Relaxed structures from a DFT study of the aqueous cleavage of the Al-O bond of Al(OH)2(H2O)-OAl(OH)2(H2O) (a cluster model of Al2O3) by HCl; 3 further explicit waters, its parts already together

They can include metastable forms and fragments. Learned potentials proposed many of the starting structures.

The reactants' complex (2 Al, 1 Cl, 15 H and 10 O atoms, singlet), relaxed in B3LYP-D4 in a continuum of water:
28
pbc="F F F"
O -0.695 2.568 -2.368
Al -0.278 0.916 -2.021
O 1.313 0.5 -2.664
O -1.505 -0.313 -2.358
O -0.024 0.623 -0.254
Al 0.522 -0.964 0.626
O -1.035 -0.764 1.787
O 1.629 0.154 1.812
O 1.12 -2.414 1.485
Cl 0.695 3.039 1.607
O -0.606 -1.986 -0.61
O 2.024 -1.008 -0.656
O -1.951 1.609 2.448
H -1.585 2.873 -2.144
H 1.409 0.236 -3.589
H -0.177 -2.752 -1.022
H -1.659 -0.597 -3.269
H -1.007 -1.283 2.606
H 1.416 1.125 1.88
H 0.615 -3.227 1.357
H -2.677 1.903 1.875
H -1.042 -1.455 -1.359
H -1.19 2.193 2.217
H -1.408 0.142 2.021
H 1.879 -0.507 -1.521
H 2.38 -1.883 -0.871
H 1.74 -0.178 2.717
H 0.097 1.449 0.269

The products' complex (2 Al, 1 Cl, 15 H and 10 O atoms, singlet), relaxed in B3LYP-D4 in a continuum of water:
28
pbc="F F F"
O -1.85 -0.072 -1.351
Al -0.722 1.172 -1.897
O -1.424 2.489 -2.792
O -0.095 1.78 -0.281
O 0.611 0.462 -2.78
Al -1.049 -0.386 2.27
O 0.635 -0.4 2.739
O -1.27 -1.343 0.749
O -1.54 1.223 1.77
Cl -2.333 -1.228 3.801
O 0.672 -2.878 0.013
O 2.08 0.81 0.843
O 2.225 -1.062 -1.209
H -2.364 -0.572 -1.999
H -2.161 2.975 -2.398
H -0.717 1.661 0.522
H 1.019 -1.205 3.11
H 0.411 -3.562 -0.622
H -1.549 -0.836 -0.116
H -1.618 1.922 2.435
H 0.803 1.473 0.059
H -0.529 -1.989 0.476
H 1.263 -2.25 -0.492
H 1.124 1.026 -3.376
H 2.739 1.416 1.215
H 1.635 0.36 1.617
H 2.347 -0.435 -0.464
H 1.657 -0.55 -1.841

An intermediate (2 Al, 1 Cl, 15 H and 10 O atoms, singlet), relaxed in B3LYP-D4 in a continuum of water:
28
pbc="F F F"
O 2.695 -1.53 0.451
Al 1.359 -1.264 1.572
O 1.272 -2.499 2.789
O 1.218 0.416 2.126
O -0.028 -1.266 0.416
Al -0.302 -0.229 -1.171
O 1.496 -0.852 -1.78
O 0.671 1.253 -0.302
O -1.916 0.426 -0.296
Cl -1.337 -2.079 -2.157
O -0.522 0.84 -2.619
O -2.432 2.536 -1.923
O -1.453 1.073 2.26
H 3.591 -1.239 0.667
H 0.638 -2.388 3.51
H -1.801 0.655 0.672
H 1.883 0.814 2.704
H 2.086 -1.154 -1.017
H 1.437 1.595 -0.79
H -2.294 1.224 -0.744
H -1.904 0.501 2.899
H -0.751 0.363 -3.428
H -0.493 0.852 2.344
H 1.469 -1.581 -2.42
H -3.204 2.453 -2.503
H -1.713 1.986 -2.352
H 0.96 1.126 0.65
H -0.624 -2.029 0.443
